Relaxed surfaces of NbZrO4F (Cc)

Miller indices refer to the conventional cell with roughly a = 13.1 Å, b = 5.0 Å, c = 5.8 Å, beta = 104.5°. A slab's termination, or an adsorbate's site, needn't be the most stable one. Unless it was free, the lattice is the bulk crystal's, which may come from another functional.

A (110) slab (6 F, 6 Nb, 24 O and 6 Zr atoms), relaxed in r2SCAN with the first 17 atoms held:
42
Lattice="5.6869 0 0 -1.6204 6.7711 0 0 0 29.408" pbc="T T F"
F 4.707 0.806 12.151
O 3.617 3.553 12.606
Zr 1.355 6.679 12.851
O 0.773 3.401 12.988
O -0.432 5.766 13.244
O 2.412 5.447 14.045
O 2.568 1.451 14.087
Nb 2.196 3.271 14.104
Zr 4.199 5.841 14.958
O 5.412 1.04 15.119
O 4.095 3.715 15.291
O 1.252 3.513 15.8
F 0.244 6.013 16.084
Nb 5.04 2.375 16.357
F 3.087 5.727 16.802
O 3.617 1.703 17.257
Zr 1.355 4.829 17.502
F 3.305 1.819 6.37
Zr 2.963 1.728 8.237
O 0.958 5.328 8.282
O 1.184 1.154 8.631
O 2.939 3.516 9.044
O 4.203 0.433 9.241
Nb 2.162 5.201 9.501
Zr 0.227 0.904 10.316
O -0.259 2.867 10.483
O 4.175 5.572 10.599
O 1.227 5.317 11.162
F 2.02 1.126 11.341
Nb -0.639 4.205 11.718
O 0.728 1.601 17.644
O -0.47 3.974 17.903
O 2.349 3.607 18.732
O 0.942 6.369 18.699
Nb 2.192 1.434 18.772
Zr 4.195 4.01 19.637
O 3.876 1.923 19.949
O 3.595 5.799 20.223
O 1.289 1.377 20.425
Nb 5.205 0.813 20.88
F -0.173 3.64 21.018
O 4.958 0.788 22.556

A (111) slab (8 F, 8 Nb, 32 O and 8 Zr atoms), relaxed in r2SCAN with the first 23 atoms held:
56
Lattice="6.9622 0 0 -0.4757 7.5609 0 0 0 27.9055" pbc="T T F"
O 5.783 6.35 11.529
Zr 0.864 5.676 11.632
Zr 1.017 2.046 11.792
O 2.875 5.726 11.798
F 1.487 0.122 12.404
O 4.412 0.735 12.504
O 2.613 2.835 12.744
Nb 4.26 6.528 12.742
Nb 4.47 2.797 12.795
O 6.535 2.196 13.189
O 4.925 4.52 13.601
F 0.628 5.009 13.58
O 5.708 7.026 14.304
O 3.127 6.378 14.485
O 4.459 1.99 14.931
Zr 6.502 1.315 15.034
O 1.552 1.365 15.2
Zr 6.18 5.246 15.194
F 6.651 3.323 15.806
O 2.613 3.935 15.906
Nb 2.936 2.167 16.144
O 0.813 6.036 16.146
Nb 2.67 5.997 16.197
O 2.576 1.136 7.258
F 2.422 5.003 7.591
O -0.156 7.252 7.817
Zr 2.488 2.81 8.158
O 0.51 3.098 8.187
Zr 2.028 6.96 8.228
O 4.515 2.968 8.312
O 3.975 7.205 8.872
O 5.857 5.152 9.237
Nb 5.812 7.128 9.329
Nb 6.003 3.326 9.352
O 1.088 6.706 9.909
F 2.417 1.93 9.982
O 6.66 1.321 10.169
O 0.605 3.819 10.891
O 4.908 3.173 11.07
O 4.719 5.394 16.55
O 3.541 0.147 17.023
F 6.179 0.689 16.965
O 4.328 2.622 17.718
O 1.679 2.023 17.872
O 2.644 5.183 18.245
Zr 4.674 4.469 18.458
O -0.283 4.588 18.458
Zr 4.809 0.857 18.72
F 4.76 6.468 19.197
Nb 1.189 5.056 19.431
O 6.516 1.325 19.65
Nb 1.446 1.611 19.601
O 3.256 1.06 19.928
O 0.901 6.713 20.039
F 4.362 3.989 20.309
O 1.442 3.367 20.386

A (001) slab (4 F, 4 Nb, 16 O and 4 Zr atoms), relaxed in r2SCAN with the first 12 atoms held:
28
Lattice="5.0053 0 0 2.5026 6.4969 0 0 0 26.392" pbc="T T F"
O 2.776 6.137 11.002
O 4.45 2.437 11.641
Zr 3.871 4.37 11.564
Nb 3.793 0.7 11.704
O 5.436 5.315 12.412
O 2.297 1.338 13.007
F 2.889 4.244 13.385
O 4.732 0.35 13.756
Zr 6.139 5.079 14.318
O 5.561 3.146 14.395
Nb 1.212 1.409 14.458
O 4.574 6.024 15.165
O 5.131 5.769 7.588
O 1.15 1.895 8.283
O 2.566 5.347 8.328
Zr 6.187 3.971 8.642
Nb 1.502 0.024 8.755
O 4.698 4.545 9.741
O 2.75 0.642 10.194
F 2.181 3.545 10.378
O 2.813 2.215 15.541
F 2.12 5.081 16.175
O 5.392 1.147 16.44
Nb 3.81 2.02 17.004
Zr 3.898 5.816 17.234
O 4.176 3.805 17.559
O 2.793 0.713 17.86
F 2.77 6.125 18.75

A (100) slab (4 F, 4 Nb, 16 O and 4 Zr atoms), relaxed in r2SCAN with the first 12 atoms held:
28
Lattice="5.0053 0 0 0 5.6869 0 0 0 26.4348" pbc="T T F"
O 0.206 0.773 11.5
O 4.8 3.617 11.5
Nb 1.29 2.196 11.792
Nb 3.715 5.04 11.792
O 2.776 1.252 12.643
O 2.229 4.095 12.643
O 0.431 2.412 13.792
O 4.574 5.255 13.792
Zr 3.871 1.355 14.495
Zr 1.134 4.199 14.495
F 2.116 0.244 15.071
F 2.889 3.087 15.071
O 2.191 1.195 7.384
O 2.815 4.039 7.384
F 4.686 1.773 8.199
Zr 1.514 2.826 8.19
F 0.319 4.616 8.199
Zr 3.491 5.669 8.19
O 1.987 2.575 10.069
O 3.018 5.419 10.069
O 4.382 0.989 16.34
O 0.624 3.833 16.34
Nb 3.863 0.913 18.155
O 2.488 2.472 18.168
Nb 1.142 3.756 18.155
O 2.518 5.315 18.168
O 4.936 2.551 18.865
O 0.07 5.394 18.865
